Relaxed structures from a DFT study of interstitial H in amorphous In-Ga-Zn oxide (In:Ga:Zn = 2:3:1)

They can include metastable forms and reference structures, such as a clean host or a free molecule. Learned potentials proposed many of the starting structures, and made any amorphous part.

A periodic cell (Ga36HIn24O102Zn12, charge +1), relaxed in r2SCAN:
175
Lattice="12.9819 0 0 0 12.9819 0 0 0 12.9819" pbc="T T T"
In 10.623 0.209 0
O 8.558 12.674 -0.001
O 0.288 9.449 0.107
Ga 8.631 4.756 0.292
Ga 2.86 3.172 0.574
O 7.081 3.858 0.8
O 3.554 9.068 0.811
Ga 8.851 10.651 0.944
O 7.012 10.829 0.935
O 1.879 11.722 0.874
Ga 0.338 6.065 1.046
O 6.589 7.927 1
In 1.071 0.738 1.081
O 12.823 2.481 1.102
O 1.74 4.59 1.175
O 11.732 7.2 1.169
In 11.41 9.225 1.232
O 10.068 4.263 1.328
In 6.785 12.905 1.326
O 4.281 4.14 1.389
Ga 3.201 5.748 1.366
O 9.292 8.873 1.401
In 3.805 11.099 1.415
Zn 1.617 9.034 1.48
Ga 4.944 8.184 1.692
O 10.332 1.116 1.935
O 2.8 1.793 1.926
O 1.662 7.155 1.876
Ga 5.872 3.927 2.218
Ga 7.973 7.891 2.237
O 4.887 12.63 2.219
Ga 9.886 2.83 2.471
O 4.282 6.733 2.502
Ga 12.85 3.443 2.623
O 12.566 5.246 2.603
O 8.48 6.178 2.645
In 10.626 6.168 2.593
O 9.776 11.196 2.559
O 12.827 9.861 2.84
O 5.168 9.633 2.916
Ga 4.201 1.194 2.953
O 0.773 0.04 3.126
O 7.952 0.34 3.066
O 5.736 2.238 3.054
H 6.122 9.743 3.126
O 2.72 10.49 3.209
Ga 9.767 12.892 3.205
Ga 1.033 11.224 3.416
O 8.351 3.143 3.493
O 6.163 5.013 3.645
O 11.276 3.084 3.694
O 7.757 8.99 3.737
Zn 1.562 7.09 3.811
O 10.754 8.067 3.89
O 0.994 2.918 3.996
Zn 9.498 9.853 3.967
Ga 7.178 1.66 4.125
Ga 7.997 4.928 4.131
O 2.465 5.475 4.323
Ga 1.522 1.208 4.371
In 4.472 6.213 4.514
Ga 12.201 9.149 4.536
Ga 3.98 9.83 4.483
O 3.362 1.037 4.602
O 9.908 5.429 4.622
O 10.583 0.148 4.843
O 3.319 8.121 4.788
O 6.012 0.259 4.895
O 0.471 7.974 5.137
Ga 11.146 4.175 5.182
Ga 1.368 4.324 5.169
O 0.617 10.973 5.243
O 10.923 10.286 5.335
O 6.15 7.348 5.373
Zn 10.05 7.2 5.52
Ga 7.186 8.877 5.546
O 5.629 10.15 5.501
O 12.694 4.987 5.743
Zn 12.067 12.128 5.663
O 8.127 10.719 5.808
Ga 6.647 11.786 5.788
O 0.847 0.495 5.945
O 7.811 1.922 5.898
O 7.533 4.739 6.001
O 3.114 10.588 6.109
In 9.736 1.339 6.304
In 4.682 1.008 6.354
O 4.656 5.354 6.438
In 2.08 8.514 6.434
Ga 1.853 11.945 6.502
O 10.513 3.228 6.624
O 2.122 3.431 6.562
Ga 6.382 6.038 6.622
O 8.597 8.07 6.553
Ga 7.242 3.226 7.119
In 9.789 10.755 7.101
O 10.914 7.184 7.284
O 3.032 0.357 7.431
O 1.825 6.449 7.368
O 5.774 12.258 7.373
O 5.495 2.571 7.457
In 12.717 6.276 7.558
In 4.708 10.279 7.554
O 9.449 12.794 7.635
In 1.407 1.865 7.721
In 3.194 4.87 7.776
O 11.739 11.432 7.808
O 12.312 1.525 7.89
O 3.695 8.474 8.049
O 0.738 8.862 8.017
Ga 9.403 7.711 8.24
Ga 11.448 3.141 8.255
O 6.642 6.414 8.335
O 6.379 9.276 8.324
O 1.433 11.615 8.29
O 8.025 3.588 8.692
O 12.431 4.552 8.741
Ga 0.086 10.434 8.668
O 9.491 9.553 8.858
In 11.057 0.171 8.978
O 2.901 3.308 9.099
In 2.161 7.605 9.233
O 10.326 2.159 9.315
Zn 4.762 2.641 9.284
O 4.092 11.28 9.29
Zn 5.728 12.552 9.307
Ga 2.692 12.69 9.299
In 5.358 7.694 9.361
Zn 7.583 9.894 9.601
O 1.573 1.166 9.702
O 3.717 6.148 9.681
O 9.099 6.65 9.712
O 0.258 6.806 9.719
In 7.436 5.195 9.838
O 4.451 0.841 10.047
O 7.011 11.657 10.422
O 5.641 3.915 10.533
O 12.521 10.283 10.457
O 10.031 12.217 10.601
Ga 9.299 2.643 10.702
Ga 12.834 5.189 10.66
O 7.812 1.489 10.79
Ga 2.04 2.702 10.754
O 2.245 8.931 10.935
In 10.25 10.04 10.937
Ga 3.632 10.429 10.888
O 6.165 6.5 11.019
O 2.374 11.86 11.042
O 4.974 9.091 11.053
Ga 8.292 12.756 11.122
O 0.433 3.51 11.155
Ga 4.379 5.226 11.24
Ga 10.109 6.527 11.314
O 11.122 5.006 11.359
O 10.971 8.148 11.392
In 0.076 8.166 11.416
O 8.067 9.371 11.441
O 8.367 4.042 11.489
O 3.304 3.757 11.779
In 3.962 0.375 12.049
In 6.578 2.766 12.007
O 10.403 2.078 12.094
Zn 7.316 7.62 12.143
Zn 3.59 8.045 12.083
Zn 6.376 10.386 12.074
In 0.669 11.28 12.088
O 0.556 6.282 12.203
O 2.308 1.585 12.411
Zn 11.969 3.121 12.41
O 4.6 11.371 12.37
O 3.886 6.328 12.69
O 8.827 6.463 12.658
O 12.611 12.919 12.716
O 5.694 1.18 12.968
O 10.514 10.767 12.958

A periodic cell (Ga36HIn24O102Zn12, charge +1), relaxed in HSE06:
175
Lattice="12.9819 0 0 0 12.9819 0 0 0 12.9819" pbc="T T T"
In 10.635 0.207 0.027
O 8.586 12.667 0
O 0.276 9.447 0.094
Ga 8.633 4.757 0.274
Ga 2.86 3.176 0.578
O 7.079 3.863 0.784
O 3.573 9.078 0.818
Ga 8.854 10.655 0.939
O 7.019 10.845 0.908
O 1.874 11.697 0.876
O 6.588 7.926 1.019
In 1.103 0.718 1.081
O 12.867 2.458 1.115
Ga 0.336 6.077 1.055
O 1.751 4.605 1.165
O 11.731 7.218 1.207
In 11.414 9.231 1.236
O 10.041 4.274 1.34
In 6.784 12.898 1.313
O 4.281 4.139 1.394
Ga 3.212 5.747 1.354
O 9.296 8.888 1.429
Zn 1.627 9.028 1.436
In 3.799 11.106 1.417
Ga 4.946 8.188 1.714
O 10.321 1.13 1.936
O 2.807 1.794 1.921
O 1.654 7.166 1.879
Ga 5.876 3.925 2.208
Ga 7.974 7.9 2.248
O 4.883 12.639 2.197
Ga 9.877 2.844 2.475
O 4.263 6.74 2.509
Ga 12.851 3.43 2.626
O 12.546 5.225 2.572
In 10.624 6.168 2.6
O 9.755 11.212 2.558
O 8.493 6.202 2.675
O 12.803 9.884 2.845
Ga 4.203 1.197 2.948
O 5.172 9.625 2.938
O 7.94 0.358 3.039
O 0.805 0.037 3.122
O 5.728 2.246 3.061
H 6.121 9.715 3.164
O 2.731 10.501 3.218
Ga 9.749 12.904 3.197
Ga 1.039 11.219 3.416
O 8.341 3.149 3.485
O 6.161 5.024 3.622
O 11.275 3.083 3.687
O 7.748 8.994 3.747
Zn 1.597 7.11 3.819
O 10.749 8.068 3.911
O 0.994 2.919 4.002
Zn 9.5 9.847 3.954
Ga 7.168 1.658 4.116
Ga 7.989 4.931 4.124
O 2.462 5.477 4.347
Ga 1.532 1.209 4.369
In 4.47 6.203 4.512
Ga 12.193 9.154 4.532
Ga 3.972 9.822 4.496
O 3.371 1.048 4.598
O 9.913 5.412 4.623
O 10.562 0.158 4.832
O 3.314 8.118 4.806
O 6.028 0.243 4.907
O 0.486 8.011 5.127
Ga 11.15 4.163 5.181
Ga 1.361 4.323 5.177
O 0.616 11 5.239
O 10.918 10.293 5.338
O 6.133 7.346 5.377
Zn 10.051 7.179 5.529
O 5.618 10.136 5.516
Ga 7.185 8.863 5.553
Zn 12.052 12.13 5.647
O 12.687 4.99 5.741
O 8.113 10.695 5.844
Ga 6.635 11.759 5.798
O 0.853 0.51 5.943
O 7.81 1.938 5.875
O 7.508 4.746 5.982
O 3.103 10.579 6.121
In 4.683 0.984 6.347
In 9.711 1.338 6.288
O 4.642 5.348 6.432
In 2.073 8.511 6.447
Ga 1.844 11.945 6.502
O 10.547 3.186 6.612
O 2.08 3.446 6.596
Ga 6.365 6.04 6.622
O 8.582 8.029 6.556
Ga 7.215 3.232 7.093
In 9.792 10.757 7.1
O 10.929 7.188 7.289
O 3.033 0.348 7.418
O 5.489 2.545 7.43
O 1.807 6.456 7.383
O 5.76 12.239 7.372
In 12.71 6.253 7.574
In 4.694 10.266 7.563
O 9.454 12.795 7.608
In 1.407 1.845 7.708
In 3.182 4.887 7.771
O 11.724 11.429 7.821
O 12.329 1.514 7.949
O 0.759 8.885 8.035
O 3.684 8.471 8.056
Ga 9.412 7.712 8.232
Ga 11.449 3.124 8.262
O 6.594 6.394 8.339
O 1.409 11.644 8.288
O 6.353 9.275 8.35
O 7.98 3.601 8.662
O 12.404 4.55 8.745
Ga 0.083 10.446 8.676
O 9.487 9.551 8.842
In 11.032 0.17 8.966
O 2.95 3.353 9.109
In 2.156 7.615 9.24
O 10.302 2.159 9.306
Zn 4.785 2.645 9.27
O 4.075 11.279 9.29
Zn 5.723 12.535 9.304
Ga 2.688 12.686 9.296
In 5.348 7.692 9.368
Zn 7.589 9.897 9.596
O 1.627 1.199 9.687
O 3.711 6.171 9.695
O 9.083 6.647 9.691
O 0.268 6.802 9.726
In 7.427 5.191 9.824
O 4.474 0.843 10.048
O 7.02 11.666 10.425
O 12.521 10.283 10.462
O 5.652 3.912 10.552
O 10.029 12.196 10.577
Ga 9.342 2.639 10.739
Ga 2.078 2.726 10.74
Ga 12.821 5.195 10.667
O 7.856 1.491 10.827
O 2.247 8.923 10.946
In 10.247 10.033 10.937
Ga 3.616 10.434 10.89
O 6.168 6.503 11.01
O 2.353 11.854 11.033
O 0.466 3.527 11.14
O 4.97 9.107 11.054
Ga 8.31 12.749 11.127
Ga 4.382 5.226 11.235
O 11.108 5.013 11.33
Ga 10.097 6.524 11.285
O 10.966 8.142 11.353
In 0.063 8.165 11.409
O 8.072 9.373 11.436
O 8.383 4.035 11.48
O 3.316 3.759 11.789
In 3.986 0.39 12.034
In 6.599 2.763 12
O 10.471 2.055 12.086
Zn 7.313 7.619 12.149
Zn 3.612 8.051 12.085
Zn 6.369 10.4 12.057
In 0.662 11.276 12.086
O 0.516 6.292 12.214
O 2.333 1.58 12.41
Zn 12.061 3.05 12.398
O 4.576 11.388 12.369
O 8.828 6.46 12.641
O 3.893 6.328 12.685
O 12.613 12.899 12.75
O 5.723 1.173 12.951
O 10.514 10.748 12.956

A periodic cell (Ga36HIn24O102Zn12, charge -1), relaxed in r2SCAN:
175
Lattice="12.9819 0 0 0 12.9819 0 0 0 12.9819" pbc="T T T"
O 0.311 9.342 0.162
Ga 8.636 4.763 0.325
Ga 2.831 3.06 0.636
O 3.631 9.015 0.725
O 7.065 3.882 0.789
O 7.02 10.812 0.838
Ga 8.826 10.513 0.877
Ga 0.319 6 1
O 6.59 7.875 1.036
In 0.984 0.699 1.127
O 12.76 2.454 1.072
O 11.76 7.199 1.093
O 1.809 11.602 1.144
O 10.131 4.161 1.206
O 1.706 4.449 1.203
In 6.841 12.885 1.247
In 11.428 9.233 1.345
O 4.25 4.051 1.438
Ga 3.182 5.678 1.369
O 9.297 8.773 1.382
Zn 1.764 8.86 1.354
In 3.894 11.032 1.589
O 10.338 1.071 1.838
O 1.721 6.972 1.778
Ga 4.981 8.244 1.817
O 4.933 12.749 2.043
O 2.725 1.715 2.088
Ga 5.886 3.956 2.227
Ga 7.972 7.815 2.257
Ga 9.95 2.791 2.42
O 8.536 6.06 2.498
O 4.324 6.681 2.46
O 9.605 11.13 2.529
Ga 12.92 3.454 2.569
O 12.54 5.235 2.558
In 10.663 6.23 2.579
H 1.75 9.368 2.892
O 5.023 9.709 2.887
O 12.451 10.266 2.888
O 7.937 0.369 3.007
Ga 4.293 1.187 2.973
O 5.79 2.28 3.085
Ga 1.198 11.142 3.107
Ga 9.713 12.843 3.069
O 0.65 0.071 3.192
O 8.431 3.113 3.483
O 6.234 5.057 3.633
O 3.012 11.306 3.599
O 11.32 3.073 3.655
Zn 1.623 7.257 3.737
O 10.887 8.059 3.817
O 7.922 8.741 3.849
O 1.018 2.964 3.986
Zn 9.532 9.794 3.963
Ga 7.22 1.654 4.133
Ga 8.059 4.888 4.114
Ga 1.718 1.276 4.222
O 2.431 5.571 4.302
In 4.448 6.271 4.499
Ga 4.014 9.952 4.46
O 3.512 1.244 4.643
O 9.907 5.461 4.602
Ga 12.29 9.379 4.574
O 10.593 0.153 4.667
O 3.323 8.206 4.735
Zn 12.399 12.579 4.849
O 6.071 0.232 4.921
Ga 11.161 4.199 5.117
Ga 1.374 4.384 5.148
O 0.497 8.076 5.093
O 0.553 10.998 5.128
O 6.078 7.339 5.441
O 10.818 10.14 5.4
Zn 10.115 7.317 5.466
Ga 7.186 8.832 5.568
O 5.621 10.131 5.559
O 12.687 5.028 5.705
O 0.996 0.535 5.811
Ga 6.658 11.732 5.814
O 7.89 1.895 5.9
O 8.118 10.651 5.885
O 7.553 4.667 6.005
In 9.84 1.304 6.211
O 3.059 10.518 6.23
In 4.732 0.976 6.393
O 4.633 5.256 6.353
In 2.106 8.5 6.425
Ga 1.774 11.875 6.431
O 10.566 3.21 6.552
O 2.085 3.477 6.561
Ga 6.362 5.948 6.582
O 8.552 7.91 6.559
In 9.868 10.771 7.108
Ga 7.337 3.173 7.164
O 1.839 6.444 7.347
O 10.954 7.212 7.256
O 5.771 12.224 7.402
O 3.054 0.345 7.455
O 5.593 2.512 7.521
In 12.732 6.278 7.541
In 4.702 10.232 7.588
O 9.533 12.81 7.566
In 1.472 1.834 7.68
O 12.376 1.488 7.799
In 3.206 4.854 7.766
O 3.731 8.397 8.077
O 0.796 8.85 8.058
Ga 11.517 3.1 8.172
Ga 9.422 7.688 8.204
O 11.631 11.267 8.18
O 6.497 6.23 8.328
O 6.387 9.224 8.338
O 1.357 11.657 8.26
O 12.463 4.522 8.695
O 8.118 3.568 8.756
O 9.457 9.508 8.847
Ga 0.127 10.386 8.767
In 11.111 0.153 8.963
O 2.9 3.269 9.096
O 10.381 2.128 9.223
In 2.171 7.578 9.249
Zn 4.753 2.589 9.299
O 4.039 11.229 9.328
Zn 5.683 12.515 9.328
Ga 2.658 12.634 9.304
In 5.374 7.645 9.357
O 9.102 6.588 9.645
Zn 7.6 9.848 9.607
O 1.552 1.122 9.708
O 3.686 6.066 9.68
O 0.274 6.755 9.708
In 7.425 5.197 9.869
O 4.412 0.799 10.075
O 6.991 11.623 10.408
Ga 9.238 2.645 10.52
O 5.617 3.907 10.537
Ga 12.843 5.119 10.612
O 12.608 10.177 10.57
O 10.026 12.211 10.603
O 7.768 1.467 10.657
Ga 1.993 2.617 10.767
In 10.291 10.015 10.898
O 6.223 6.56 11.011
O 2.299 8.84 10.985
O 5.01 9.095 11.038
Ga 3.597 10.378 10.951
O 2.324 11.804 11.093
Ga 8.272 12.754 11.066
O 0.394 3.436 11.151
Ga 4.255 5.084 11.21
Ga 10.106 6.479 11.248
O 11.122 4.958 11.305
O 10.976 8.085 11.265
In 0.069 8.092 11.448
O 8.366 4.006 11.484
O 8.111 9.373 11.459
O 3.273 3.595 11.798
O 10.369 2.029 11.931
In 6.625 2.765 11.984
Zn 6.341 10.366 12.037
In 3.991 0.335 12.093
Zn 3.764 7.944 12.078
O 0.558 6.179 12.167
Zn 7.348 7.641 12.181
In 0.684 11.179 12.202
Zn 11.826 3.174 12.414
O 4.541 11.335 12.43
O 2.295 1.472 12.52
O 3.83 6.181 12.64
O 8.844 6.429 12.598
O 12.606 12.829 12.747
In 10.606 0.183 12.857
O 5.74 1.185 12.896
O 10.501 10.709 12.945
O 8.54 12.723 12.909

A periodic cell (Ga36HIn24O102Zn12, charge -1), relaxed in HSE06:
175
Lattice="12.9819 0 0 0 12.9819 0 0 0 12.9819" pbc="T T T"
O 0.311 9.346 0.145
Ga 8.645 4.738 0.286
Ga 2.829 3.063 0.643
O 3.636 9.018 0.728
O 7.066 3.881 0.771
O 7.033 10.829 0.819
Ga 8.832 10.516 0.884
Ga 0.313 6.023 1.008
In 1.002 0.691 1.126
O 12.788 2.446 1.07
O 11.761 7.224 1.134
O 6.595 7.881 1.055
O 10.109 4.155 1.203
O 1.714 4.457 1.201
O 1.807 11.594 1.15
In 6.839 12.882 1.24
Zn 1.761 8.864 1.345
In 11.436 9.248 1.327
O 4.252 4.052 1.435
Ga 3.186 5.681 1.361
O 9.305 8.787 1.413
In 3.886 11.034 1.596
O 10.325 1.085 1.832
O 1.723 6.975 1.78
Ga 4.978 8.246 1.82
O 4.928 12.752 2.027
O 2.723 1.72 2.099
Ga 5.89 3.952 2.215
Ga 7.974 7.826 2.275
Ga 9.945 2.803 2.422
O 12.52 5.226 2.53
O 4.315 6.687 2.465
O 9.604 11.147 2.527
Ga 12.925 3.453 2.561
O 8.556 6.091 2.55
In 10.667 6.251 2.605
H 1.76 9.361 2.902
O 5.009 9.711 2.884
O 12.454 10.249 2.882
O 7.928 0.379 2.989
Ga 4.293 1.185 2.967
O 5.784 2.28 3.084
Ga 1.195 11.144 3.114
Ga 9.703 12.857 3.058
O 0.663 0.078 3.186
O 8.427 3.115 3.48
O 11.327 3.076 3.64
O 6.235 5.051 3.618
O 3.008 11.293 3.599
Zn 1.65 7.271 3.744
O 10.883 8.051 3.855
O 7.917 8.765 3.856
Zn 9.548 9.784 3.945
O 1.023 2.972 3.983
Ga 7.212 1.653 4.124
Ga 8.058 4.889 4.112
Ga 1.725 1.284 4.216
O 2.436 5.576 4.326
In 4.453 6.268 4.498
Ga 4.01 9.945 4.463
O 10.586 0.179 4.648
O 3.517 1.232 4.638
O 9.918 5.436 4.618
Ga 12.285 9.38 4.574
O 3.329 8.203 4.756
Zn 12.398 12.605 4.827
O 6.086 0.224 4.936
Ga 11.174 4.18 5.114
O 0.511 8.103 5.092
O 0.546 11.018 5.113
Ga 1.376 4.384 5.153
O 6.086 7.335 5.432
O 10.818 10.155 5.396
Zn 10.116 7.283 5.49
Ga 7.193 8.827 5.574
O 5.607 10.123 5.566
O 12.689 5.022 5.708
O 0.997 0.548 5.806
Ga 6.644 11.712 5.826
O 7.885 1.912 5.885
O 8.099 10.634 5.928
O 7.532 4.672 5.996
In 9.81 1.295 6.195
O 3.043 10.516 6.237
In 4.728 0.957 6.387
O 4.624 5.271 6.358
In 2.1 8.5 6.433
Ga 1.761 11.877 6.425
O 10.614 3.155 6.534
O 2.064 3.484 6.582
Ga 6.355 5.957 6.584
O 8.552 7.894 6.571
Ga 7.311 3.179 7.148
In 9.873 10.757 7.105
O 10.968 7.207 7.276
O 3.052 0.344 7.448
O 1.823 6.446 7.36
O 5.751 12.212 7.4
O 5.581 2.494 7.499
O 9.547 12.796 7.534
In 12.727 6.249 7.555
In 4.684 10.222 7.589
In 1.484 1.823 7.678
In 3.197 4.869 7.76
O 12.41 1.477 7.876
O 3.724 8.393 8.079
O 0.816 8.869 8.073
Ga 11.52 3.077 8.178
Ga 9.431 7.684 8.21
O 11.618 11.257 8.193
O 6.482 6.234 8.328
O 1.338 11.677 8.252
O 6.359 9.229 8.359
O 8.077 3.574 8.739
O 12.425 4.52 8.705
O 9.456 9.503 8.844
Ga 0.125 10.395 8.772
In 11.088 0.142 8.95
O 2.927 3.304 9.1
O 10.341 2.114 9.187
In 2.169 7.584 9.248
Zn 4.762 2.588 9.29
O 4.024 11.227 9.326
Zn 5.677 12.499 9.326
Ga 2.652 12.624 9.3
In 5.369 7.646 9.361
O 9.103 6.578 9.64
Zn 7.602 9.851 9.601
O 1.604 1.142 9.706
O 3.684 6.08 9.686
O 0.284 6.75 9.712
In 7.419 5.2 9.855
O 4.435 0.8 10.083
O 6.996 11.627 10.411
Ga 9.249 2.629 10.523
O 5.616 3.907 10.552
Ga 12.837 5.13 10.62
O 12.605 10.178 10.572
O 10.021 12.198 10.591
O 7.784 1.463 10.675
Ga 2.015 2.635 10.755
In 10.282 10.007 10.9
O 6.239 6.569 10.995
O 2.296 8.832 10.981
O 5 9.101 11.04
Ga 3.587 10.377 10.953
O 0.418 3.454 11.14
O 2.303 11.786 11.082
Ga 8.28 12.746 11.073
Ga 4.243 5.078 11.202
Ga 10.104 6.479 11.242
O 11.124 4.964 11.309
O 10.977 8.084 11.252
In 0.065 8.1 11.435
O 8.371 3.994 11.464
O 8.113 9.37 11.454
O 3.273 3.593 11.804
O 10.413 2.014 11.898
In 6.629 2.762 11.974
Zn 6.335 10.374 12.027
In 4.01 0.343 12.087
Zn 3.758 7.945 12.08
O 0.529 6.199 12.177
Zn 7.352 7.633 12.189
In 0.677 11.181 12.201
Zn 11.867 3.154 12.401
O 4.52 11.345 12.428
O 2.322 1.463 12.536
O 3.835 6.177 12.633
O 8.847 6.415 12.594
O 12.599 12.809 12.782
In 10.61 0.196 12.866
O 5.762 1.178 12.884
O 10.495 10.694 12.939
O 8.557 12.731 12.911

A periodic cell (Ga36HIn24O102Zn12, charge +1), relaxed in r2SCAN:
175
Lattice="12.9819 0 0 0 12.9819 0 0 0 12.9819" pbc="T T T"
O 10.495 10.777 0.008
O 0.4 9.502 0.183
Ga 8.627 4.712 0.296
Ga 2.876 3.209 0.529
O 2.282 12.036 0.601
O 3.628 9.034 0.719
O 7.084 3.803 0.802
O 6.573 7.901 0.943
O 7.031 10.821 0.887
Ga 8.85 10.614 0.993
In 1.101 0.796 1.081
O 12.8 2.499 1.091
Ga 0.369 6.065 1.052
O 1.766 4.62 1.153
O 11.767 7.208 1.215
In 11.445 9.234 1.218
O 10.084 4.219 1.311
Ga 3.241 5.779 1.339
O 9.322 8.832 1.348
In 6.79 12.899 1.283
O 4.307 4.164 1.355
In 3.939 11.025 1.444
Zn 1.772 9.015 1.519
Ga 4.989 8.255 1.764
O 10.356 1.07 1.944
O 2.813 1.858 1.914
O 1.691 7.145 1.884
Ga 8.001 7.809 2.099
Ga 5.874 3.938 2.22
O 4.909 12.655 2.206
Ga 9.892 2.79 2.459
O 4.321 6.751 2.498
Ga 12.838 3.434 2.622
O 12.583 5.243 2.618
O 8.505 6.131 2.61
In 10.641 6.156 2.608
O 9.666 11.14 2.643
Ga 4.204 1.211 2.919
O 5.109 9.723 2.89
O 12.604 9.932 2.913
O 7.951 0.354 3.028
O 2.51 10.319 3.035
O 5.723 2.27 3.091
O 0.833 12.964 3.087
Ga 9.749 12.861 3.207
O 8.362 3.118 3.485
H 6.868 9.437 3.453
Ga 0.926 11.165 3.471
O 6.186 5.044 3.638
O 7.672 8.898 3.638
O 11.272 3.064 3.691
Zn 1.53 7.051 3.809
O 10.616 8.039 3.94
O 0.992 2.886 3.975
Ga 7.179 1.643 4.114
Ga 8.011 4.893 4.12
Zn 9.366 9.841 4.097
Ga 1.538 1.178 4.342
O 2.471 5.462 4.319
Ga 3.989 9.776 4.377
In 4.476 6.236 4.515
Ga 12.078 9.094 4.543
O 3.375 1.02 4.576
O 9.9 5.397 4.625
O 10.57 0.112 4.848
O 3.298 8.1 4.784
O 6.031 0.227 4.873
Ga 1.375 4.296 5.14
O 0.423 7.972 5.097
Ga 11.147 4.147 5.183
O 0.581 10.964 5.293
O 10.869 10.252 5.399
O 6.164 7.367 5.49
O 5.606 10.127 5.53
Zn 9.993 7.134 5.572
O 12.7 4.955 5.731
Zn 12.036 12.102 5.702
Ga 6.634 11.745 5.765
O 0.848 0.498 5.921
O 7.821 1.877 5.894
O 8.101 10.621 5.87
O 7.543 4.67 5.989
O 3.091 10.603 5.977
Ga 7.032 8.865 6.17
In 4.702 0.996 6.326
In 9.751 1.321 6.31
O 4.652 5.296 6.406
In 2.034 8.537 6.386
O 2.116 3.416 6.544
Ga 1.85 11.954 6.473
O 10.5 3.221 6.629
Ga 6.381 5.939 6.61
O 8.629 8.01 6.678
Ga 7.259 3.167 7.131
In 9.803 10.746 7.158
O 1.834 6.451 7.34
O 10.955 7.149 7.294
O 3.045 0.359 7.404
O 5.782 12.258 7.358
O 5.511 2.53 7.476
In 4.624 10.324 7.49
In 12.744 6.231 7.553
In 1.4 1.854 7.703
O 9.467 12.78 7.651
In 3.187 4.845 7.756
O 11.765 11.428 7.845
O 12.297 1.52 7.855
O 3.711 8.481 8.004
O 0.759 8.871 8.01
O 6.447 9.25 8.064
Ga 11.441 3.135 8.258
O 6.672 6.372 8.315
Ga 9.499 7.665 8.315
O 1.485 11.596 8.261
O 8.071 3.568 8.68
Ga 0.133 10.443 8.694
O 12.415 4.545 8.757
O 9.526 9.527 8.894
In 11.085 0.169 8.992
O 2.889 3.274 9.072
In 2.17 7.601 9.201
O 4.136 11.263 9.247
O 10.338 2.142 9.326
Zn 4.734 2.58 9.301
In 5.345 7.636 9.263
Zn 5.723 12.565 9.315
Ga 2.732 12.717 9.279
Zn 7.571 9.845 9.51
O 3.724 6.119 9.616
O 1.539 1.151 9.683
O 0.268 6.816 9.721
In 7.458 5.154 9.839
O 9.141 6.622 9.774
O 4.389 0.788 10.087
O 7.07 11.62 10.316
O 5.656 3.872 10.503
O 12.574 10.272 10.489
O 10.063 12.202 10.612
Ga 9.287 2.603 10.706
Ga 2.023 2.7 10.737
Ga 12.853 5.216 10.681
O 7.793 1.46 10.762
Ga 3.681 10.393 10.832
O 2.296 8.905 10.909
O 5.034 9.039 10.881
O 2.393 11.808 10.941
O 6.152 6.453 10.969
In 10.25 10.03 10.965
Ga 8.303 12.732 11.094
O 0.428 3.529 11.154
Ga 4.402 5.21 11.198
O 11.154 5.021 11.428
Ga 10.136 6.538 11.393
In 0.141 8.21 11.439
O 8.043 9.311 11.354
O 8.367 4.005 11.494
O 11.012 8.163 11.469
O 3.309 3.773 11.731
In 6.539 2.714 12.003
Zn 3.709 8.031 12.027
Zn 6.432 10.376 12.017
O 10.423 2.049 12.08
Zn 7.28 7.578 12.089
In 0.774 11.298 12.108
In 3.818 0.249 12.154
O 0.568 6.318 12.212
O 4.67 11.274 12.288
O 2.27 1.65 12.385
Zn 11.932 3.185 12.417
O 3.893 6.306 12.637
O 8.802 6.439 12.684
O 5.632 1.128 12.935
O 8.554 12.704 12.949
O 12.633 12.819 12.853
In 10.637 0.187 12.976
